Relaxed structures from a DFT study of these cases:
- (cyclopentadienyl)trimethoxohafnium adsorbed on a full inhibitor layer of bis(dimethylamino)dimethylsilane (bound by SiMe2(NMe2)2 + H* → SiC4H12N* + C2H7N; 1.7 per nm²) on amorphous HfO2 with 6.7 OH per nm²
- the reaction O-H* + HfCp(OMe)3 → O-Hf(C5H5)(OMe)2* + MeOH (HfCp(OMe)3 = (cyclopentadienyl)trimethoxohafnium) at a full inhibitor layer of bis(dimethylamino)dimethylsilane (bound by SiMe2(NMe2)2 + H* → SiC4H12N* + C2H7N; 1.7 per nm²) on amorphous HfO2 with 6.7 OH per nm²
- the reaction O-H* + HfCp(OMe)3 → O-Hf(OMe)3* + CpH (HfCp(OMe)3 = (cyclopentadienyl)trimethoxohafnium) at a full inhibitor layer of bis(dimethylamino)dimethylsilane (bound by SiMe2(NMe2)2 + H* → SiC4H12N* + C2H7N; 1.7 per nm²) on amorphous HfO2 with 6.7 OH per nm²
- the reaction O-[C4H12NSi]* + HfCp(OMe)3 → O-Hf(C5H5)(OMe)2* + [C4H12NSi]OMe (HfCp(OMe)3 = (cyclopentadienyl)trimethoxohafnium) at a full inhibitor layer of bis(dimethylamino)dimethylsilane (bound by SiMe2(NMe2)2 + H* → SiC4H12N* + C2H7N; 1.7 per nm²) on amorphous HfO2 with 6.7 OH per nm²
- (cyclopentadienyl)trimethoxohafnium adsorbed on a full inhibitor layer of bis(dimethylamino)dimethylsilane (bound by SiMe2(NMe2)2 + H* → SiC4H12N* + C2H7N; 1.7 per nm²), less one molecule per cell, on amorphous HfO2 with 6.7 OH per nm²
- the reaction O-H* + HfCp(OMe)3 → O-Hf(C5H5)(OMe)2* + MeOH (HfCp(OMe)3 = (cyclopentadienyl)trimethoxohafnium) at a full inhibitor layer of bis(dimethylamino)dimethylsilane (bound by SiMe2(NMe2)2 + H* → SiC4H12N* + C2H7N; 1.7 per nm²), less one molecule per cell, on amorphous HfO2 with 6.7 OH per nm²
- the reaction O-H* + HfCp(OMe)3 → O-Hf(OMe)3* + CpH (HfCp(OMe)3 = (cyclopentadienyl)trimethoxohafnium) at a full inhibitor layer of bis(dimethylamino)dimethylsilane (bound by SiMe2(NMe2)2 + H* → SiC4H12N* + C2H7N; 1.7 per nm²), less one molecule per cell, on amorphous HfO2 with 6.7 OH per nm²
- the reaction O-[C4H12NSi]* + HfCp(OMe)3 → O-Hf(C5H5)(OMe)2* + [C4H12NSi]OMe (HfCp(OMe)3 = (cyclopentadienyl)trimethoxohafnium) at a full inhibitor layer of bis(dimethylamino)dimethylsilane (bound by SiMe2(NMe2)2 + H* → SiC4H12N* + C2H7N; 1.7 per nm²), less one molecule per cell, on amorphous HfO2 with 6.7 OH per nm²

They can include metastable forms and reference structures, such as a clean host or a free molecule. Learned potentials proposed many of the starting structures, and made any amorphous part.

A slab (C7H24Hf29O65), relaxed in r2SCAN+rVV10 with the first 49 atoms held:
125
Lattice="11.0452 0 0 -0.3012 10.8186 0 0 0 30" pbc="T T F"
H 3.936 6.808 6
O 4.147 7.473 6.655
H 0.503 1.544 7.021
H 2.618 3.776 7.005
O 1.034 0.885 7.479
O 1.971 3.436 7.627
H 6.892 8.544 7.691
O 1.544 9.102 7.87
O 9.528 8.735 8.066
Hf 3.057 7.979 8.209
H 4.377 10.627 8.22
O 2.018 6.307 8.3
O 4.565 9.685 8.312
O 6.901 8.257 8.61
Hf -0.088 9.996 8.559
O 10.165 4.413 8.75
Hf 2.333 1.742 8.914
O 4.261 1.958 8.916
Hf 1.026 4.792 8.981
H 6.879 6.044 8.958
O 9.872 0.572 9.287
O 6.962 5.309 9.578
O 7.571 2.533 9.751
Hf 8.725 8.243 9.782
O 1.72 0.124 9.932
Hf 5.617 9.168 10.042
O 1.548 3.061 10.13
Hf 8.717 4.309 10.109
O 3.958 7.954 10.117
Hf 5.618 2.347 10.356
O 9.403 6.454 10.389
O 10.53 9.066 10.431
O 5.564 0.263 10.567
Hf 8.797 1.012 10.78
O 7.66 9.826 10.836
O 0.983 5.385 10.872
O 5.046 4.194 10.951
O 6.887 7.56 10.973
O 9.74 2.813 11.216
Hf 6.206 5.764 11.69
O 1.466 8.172 11.661
Hf 0.733 10.249 11.7
Hf -0.152 6.857 11.828
Hf 0.517 3.438 11.92
O 7.726 4.499 11.956
O 4.279 2.079 12.061
O 6.846 1.814 12.203
Hf 3.387 7.977 12.179
O 5.192 9.052 12.168
O 9.968 0.192 12.266
O 1.003 1.509 12.359
O 4.169 6.133 12.363
Hf 5.16 0.307 12.634
O 10.298 5.044 12.612
O 2.769 10.184 12.562
Hf 7.379 8.711 12.744
Hf 4.041 3.935 12.792
O 9.405 8.1 12.781
O 2.075 4.115 13.21
O 6.741 6.908 13.47
O 6.677 10.477 13.488
Hf 7.446 3.159 13.614
O 5.796 4.365 13.576
O 0.424 9.922 13.736
O 0.397 6.875 13.944
Hf 10.765 1.078 14.004
O -0.03 3.159 14.231
O 2.955 8.097 14.236
O 8.836 1.761 14.289
O 4.407 0.132 14.518
Hf 10.236 5.154 14.602
O 3.89 2.87 14.688
Hf 10.103 8.623 14.747
O 8.299 4.691 14.823
O 7.933 8.795 14.817
Hf 2.215 10.117 14.762
O 6.477 1.921 15.042
H 5.764 4.874 15.04
O 1.584 1.234 15.067
Hf 1.912 3.358 15.121
Hf 7.846 0.176 15.155
Hf 7.399 6.704 15.368
Hf 1.876 6.887 15.423
O 9.585 10.555 15.399
O 3.185 5.27 15.628
O 9.442 6.851 15.618
O 0.754 5.022 15.872
O 5.907 5.307 15.942
O 0.89 8.633 15.883
Hf 4.72 1.503 15.963
H 4.145 7.771 16.573
O 6.413 0.014 16.666
O 6.553 7.766 16.831
O 3.037 10.804 16.757
O 3 2.84 16.992
O 3.253 7.763 16.968
H 6.013 9.923 17.005
Hf 4.324 4.701 17.167
H 3.335 10.049 17.278
H 6.414 3.054 17.404
O 5.46 2.929 17.462
H 6.128 7.277 17.563
H 2.562 2.378 17.714
H 0.959 4.267 18.088
H 1.092 9.338 18.195
O 4.991 6.075 18.391
O 2.741 5.203 18.603
H 0.358 6.881 18.889
C 1.601 4.447 18.955
Hf 3.525 7.288 18.972
C 1.4 8.829 19.096
O 4.927 8.604 19.283
H 1.903 3.487 19.393
C 1.035 7.51 19.447
H 5.051 10.662 19.368
H 1.003 4.961 19.707
H 6.544 9.782 19.723
C 5.455 9.761 19.848
C 2.277 9.317 20.082
H 2.759 10.282 20.077
C 1.694 7.183 20.662
H 5.231 9.82 20.92
C 2.47 8.303 21.048
H 1.604 6.262 21.219
H 3.092 8.372 21.929

A molecule (C5H15NOSi), relaxed in r2SCAN+rVV10:
23
C5H15NOSi
Si -0.699 -0.208 -0.062
C -1.54 -1.085 -1.47
H -1.249 -0.65 -2.428
H -1.273 -2.143 -1.489
H -2.626 -1.01 -1.391
C -1.147 -0.963 1.581
H -0.9 -2.026 1.631
H -2.225 -0.872 1.735
H -0.649 -0.465 2.415
C 1.621 0.463 -1.355
N 1.014 -0.163 -0.198
C 1.947 -0.959 0.565
H 0.891 1.079 -1.882
H 2.022 -0.275 -2.065
H 2.452 1.115 -1.056
H 1.46 -1.399 1.434
H 2.782 -0.344 0.924
H 2.378 -1.777 -0.031
C -0.83 2.372 0.665
O -1.273 1.335 -0.191
H -1.155 3.325 0.246
H 0.261 2.38 0.755
H -1.261 2.269 1.667
